Relaxed structures: P-3m1 Ta2C(0001) on R-3 MgTiO3(01-12)

10 cells of Ta2C(0001) on 3 of MgTiO3(01-12), with [1-100] along [01-1-1]; the film is strained by +1.3% and −2.5% in the plane and +0.6% along its normal. The learned potential PET-MAD placed the film on the substrate, for up to three pairs of terminations. DFT then relaxed up to 6 Å on each side of the interface, with the rest of the substrate held and the rest of the film rigid, and the same atoms of each slab alone.

The interface (30 C, 30 Mg, 90 O, 60 Ta and 30 Ti atoms), relaxed in r2SCAN+rVV10:
240
Lattice="0 5.4458 0 -15.1338 0 0 0 0 44.8" pbc="T T F"
O -10.795 3.89 6.628
O -5.751 3.89 6.628
O -0.706 3.89 6.628
O -11.695 1.094 6.753
O -6.65 1.094 6.753
O -1.605 1.094 6.753
Mg -12.48 2.95 7.059
Mg -7.435 2.95 7.059
Mg -2.391 2.95 7.059
Ti -10.278 0.079 7.153
Ti -5.234 0.079 7.153
Ti -0.189 0.079 7.153
O -14.071 1.642 7.624
O -9.027 1.642 7.624
O -3.982 1.642 7.624
O -13.549 4.521 7.776
O -8.505 4.521 7.776
O -3.46 4.521 7.776
Ti -12.718 0.558 8.507
Ti -7.674 0.558 8.507
Ti -2.629 0.558 8.507
Mg -15.068 3.153 8.518
Mg -10.023 3.153 8.518
Mg -4.978 3.153 8.518
O -10.93 5.251 8.876
O -5.886 5.251 8.876
O -0.841 5.251 8.876
O -11.895 2.476 8.998
O -6.851 2.476 8.998
O -1.806 2.476 8.998
O -13.325 0.663 10.261
O -8.28 0.663 10.261
O -3.236 0.663 10.261
O -14.285 3.347 10.398
O -9.241 3.347 10.398
O -4.196 3.347 10.398
Ti -12.599 2.595 10.694
Ti -7.554 2.595 10.694
Ti -2.51 2.595 10.694
Mg -10.093 5.286 10.714
Mg -5.049 5.286 10.714
Mg -0.004 5.286 10.714
O -11.623 3.998 11.434
O -6.578 3.998 11.434
O -1.534 3.998 11.434
O -11.073 1.432 11.52
O -6.029 1.432 11.52
O -0.984 1.432 11.52
Mg -12.611 0.131 12.245
Mg -7.567 0.131 12.245
Mg -2.522 0.131 12.245
Ti -10.089 2.844 12.251
Ti -5.045 2.844 12.251
Ti 0 2.844 12.251
O -13.453 2.078 12.54
O -8.409 2.078 12.54
O -3.364 2.078 12.54
O -14.437 4.775 12.655
O -9.393 4.775 12.655
O -4.348 4.775 12.655
O -10.786 2.989 13.98
O -5.741 2.989 13.98
O -0.697 2.989 13.98
O -11.77 0.241 14.095
O -6.725 0.241 14.095
O -1.68 0.241 14.095
Mg -12.611 2.188 14.389
Mg -7.567 2.188 14.389
Mg -2.522 2.188 14.389
Ti -10.089 4.92 14.383
Ti -5.045 4.92 14.383
Ti 0 4.92 14.383
O -14.15 0.886 15.114
O -9.105 0.886 15.114
O -4.061 0.886 15.114
O -13.595 3.769 15.212
O -8.551 3.769 15.212
O -3.506 3.769 15.212
Mg -10.089 2.467 15.936
Mg -5.045 2.467 15.936
Mg 0 2.467 15.936
Ti -12.611 5.181 15.942
Ti -7.567 5.181 15.942
Ti -2.522 5.181 15.942
O -10.931 4.414 16.231
O -5.886 4.414 16.231
O -0.842 4.414 16.231
O -11.915 1.666 16.346
O -6.87 1.666 16.346
O -1.826 1.666 16.346
O -13.308 5.325 17.671
O -8.263 5.325 17.671
O -3.219 5.325 17.671
O -14.292 2.578 17.786
O -9.247 2.578 17.786
O -4.203 2.578 17.786
Ti -12.611 1.811 18.075
Ti -7.567 1.811 18.075
Ti -2.522 1.811 18.075
Mg -10.089 4.525 18.081
Mg -5.045 4.525 18.081
Mg 0 4.525 18.081
O -11.623 3.217 18.818
O -6.591 3.22 18.801
O -1.545 3.215 18.796
O -11.067 0.657 18.929
O -6.032 0.67 18.902
O -0.993 0.665 18.889
Ti -10.095 2.063 19.63
Ti -0.004 2.072 19.622
Mg -7.526 4.823 19.635
Mg -2.536 4.795 19.624
Ti -5.04 2.078 19.652
Mg -12.628 4.782 19.658
O -13.459 1.275 19.893
O -8.422 1.329 19.938
O -3.379 1.304 19.944
O -14.429 3.963 20.023
O -9.37 4.022 20.017
O -4.357 3.989 20.079
O -0.704 2.182 21.338
O -5.767 2.208 21.366
O -10.829 2.271 21.381
O -1.68 4.871 21.436
O -6.701 4.922 21.484
O -11.709 4.974 21.567
Mg -12.631 1.419 21.699
Ti -10.028 4.17 21.704
Mg -2.534 1.384 21.825
Mg -7.599 1.458 21.823
Ti -5.049 4.142 21.826
Ti -0.041 4.11 21.775
O -9.136 0.154 22.436
O -14.103 0.096 22.477
O -13.511 2.974 22.531
O -4.081 0.086 22.591
O -8.69 3.034 22.662
O -3.509 2.959 22.72
Mg -15.105 1.649 23.222
Mg -10.148 1.708 23.255
Mg -5.078 1.722 23.252
Ti -12.683 4.437 23.307
Ti -7.597 4.495 23.342
Ti -2.443 4.421 23.377
O -5.987 3.53 23.635
O -0.655 3.553 23.575
O -1.697 0.72 23.673
O -6.917 0.828 23.778
O -11.98 0.886 24.108
O -10.992 3.635 24.092
Ta -7.764 0.578 25.731
Ta -1.664 0.593 25.716
Ta -9.286 3.285 25.749
Ta -6.228 3.325 25.705
Ta -0.2 3.33 25.662
Ta -13.72 0.545 25.79
Ta -10.765 0.538 25.813
Ta -12.261 3.244 25.791
Ta -4.701 0.501 25.908
Ta -3.228 3.246 25.858
C -6.232 1.47 26.997
C -0.154 1.48 27.002
C -13.796 4.174 27.018
C -10.763 4.179 27.037
C -7.758 4.194 27.017
C -1.683 4.197 27.025
C -3.198 1.416 27.058
C -12.268 1.452 27.054
C -9.259 1.465 27.051
C -4.73 4.15 27.078
Ta -13.807 2.379 28.277
Ta -10.762 2.373 28.29
Ta -7.739 2.367 28.256
Ta -4.725 2.368 28.293
Ta -1.672 2.376 28.255
Ta -12.288 5.09 28.292
Ta -9.249 5.091 28.3
Ta -6.243 5.091 28.287
Ta -3.189 5.088 28.305
Ta -0.172 5.102 28.255
Ta -13.794 0.601 30.724
Ta -10.767 0.601 30.724
Ta -7.74 0.601 30.724
Ta -4.713 0.601 30.724
Ta -1.687 0.601 30.724
Ta -12.28 3.323 30.724
Ta -9.253 3.323 30.724
Ta -6.227 3.323 30.724
Ta -3.2 3.323 30.724
Ta -0.173 3.323 30.724
C -12.28 1.509 31.986
C -9.253 1.509 31.986
C -6.226 1.509 31.986
C -3.2 1.509 31.986
C -0.173 1.509 31.986
C -13.793 4.232 31.986
C -10.767 4.232 31.986
C -7.74 4.232 31.986
C -4.713 4.232 31.986
C -1.686 4.232 31.986
Ta -13.793 2.418 33.248
Ta -10.766 2.418 33.248
Ta -7.739 2.418 33.248
Ta -4.713 2.418 33.248
Ta -1.686 2.418 33.248
Ta -12.28 5.141 33.248
Ta -9.253 5.141 33.248
Ta -6.226 5.141 33.248
Ta -3.199 5.141 33.248
Ta -0.172 5.141 33.248
Ta -13.79 0.63 35.666
Ta -10.763 0.63 35.666
Ta -7.736 0.63 35.666
Ta -4.71 0.63 35.666
Ta -1.683 0.63 35.666
Ta -12.277 3.353 35.666
Ta -9.25 3.353 35.666
Ta -6.223 3.353 35.666
Ta -3.196 3.353 35.666
Ta -0.17 3.353 35.666
C -12.277 1.543 36.925
C -9.25 1.543 36.925
C -6.223 1.543 36.925
C -3.196 1.543 36.925
C -0.17 1.543 36.925
C -13.79 4.266 36.925
C -10.763 4.266 36.925
C -7.736 4.266 36.925
C -4.71 4.266 36.925
C -1.683 4.266 36.925
Ta -13.793 2.449 38.201
Ta -10.766 2.449 38.201
Ta -7.739 2.449 38.201
Ta -4.713 2.449 38.201
Ta -1.686 2.449 38.201
Ta -12.28 5.172 38.201
Ta -9.253 5.172 38.201
Ta -6.226 5.172 38.201
Ta -3.199 5.172 38.201
Ta -0.173 5.172 38.201

The strained slab of P-3m1 Ta2C(0001) alone (30 C and 60 Ta atoms), relaxed in r2SCAN+rVV10:
90
Lattice="0 5.4458 0 -15.1338 0 0 0 0 25.6" pbc="T T F"
Ta -13.745 0.527 6.606
Ta -10.718 0.527 6.606
Ta -7.692 0.527 6.606
Ta -4.665 0.527 6.606
Ta -1.638 0.527 6.606
Ta -12.232 3.25 6.606
Ta -9.205 3.249 6.606
Ta -6.178 3.249 6.606
Ta -3.152 3.249 6.606
Ta -0.125 3.249 6.606
C -12.232 1.44 7.834
C -9.205 1.44 7.834
C -6.178 1.44 7.834
C -3.152 1.44 7.834
C -0.125 1.44 7.834
C -13.745 4.163 7.834
C -10.718 4.163 7.834
C -7.692 4.163 7.834
C -4.665 4.163 7.834
C -1.638 4.163 7.834
Ta -13.745 2.357 9.082
Ta -10.718 2.357 9.082
Ta -7.692 2.357 9.082
Ta -4.665 2.357 9.082
Ta -1.638 2.357 9.082
Ta -12.232 5.08 9.082
Ta -9.205 5.08 9.082
Ta -6.178 5.08 9.082
Ta -3.151 5.08 9.082
Ta -0.125 5.08 9.082
Ta -13.745 0.584 11.537
Ta -10.718 0.584 11.537
Ta -7.692 0.584 11.537
Ta -4.665 0.584 11.537
Ta -1.638 0.584 11.537
Ta -12.232 3.307 11.537
Ta -9.205 3.307 11.537
Ta -6.178 3.307 11.537
Ta -3.151 3.307 11.537
Ta -0.125 3.307 11.537
C -12.232 1.492 12.8
C -9.205 1.492 12.8
C -6.178 1.492 12.8
C -3.151 1.492 12.8
C -0.124 1.492 12.8
C -13.745 4.215 12.8
C -10.718 4.215 12.8
C -7.691 4.215 12.8
C -4.665 4.215 12.8
C -1.638 4.215 12.8
Ta -13.745 2.401 14.062
Ta -10.718 2.401 14.062
Ta -7.691 2.401 14.062
Ta -4.664 2.401 14.062
Ta -1.637 2.401 14.062
Ta -12.231 5.124 14.062
Ta -9.204 5.124 14.062
Ta -6.178 5.124 14.062
Ta -3.151 5.124 14.062
Ta -0.124 5.124 14.062
Ta -13.742 0.614 16.479
Ta -10.715 0.614 16.479
Ta -7.688 0.614 16.479
Ta -4.661 0.614 16.479
Ta -1.634 0.614 16.479
Ta -12.228 3.336 16.479
Ta -9.201 3.336 16.479
Ta -6.175 3.336 16.479
Ta -3.148 3.336 16.479
Ta -0.121 3.336 16.479
C -12.228 1.526 17.738
C -9.201 1.526 17.738
C -6.175 1.526 17.738
C -3.148 1.526 17.738
C -0.121 1.526 17.738
C -13.742 4.249 17.738
C -10.715 4.249 17.738
C -7.688 4.249 17.738
C -4.661 4.249 17.738
C -1.635 4.249 17.738
Ta -13.745 2.432 19.015
Ta -10.718 2.432 19.015
Ta -7.691 2.432 19.015
Ta -4.664 2.432 19.015
Ta -1.637 2.432 19.015
Ta -12.231 5.155 19.015
Ta -9.204 5.155 19.015
Ta -6.178 5.155 19.015
Ta -3.151 5.155 19.015
Ta -0.124 5.155 19.015
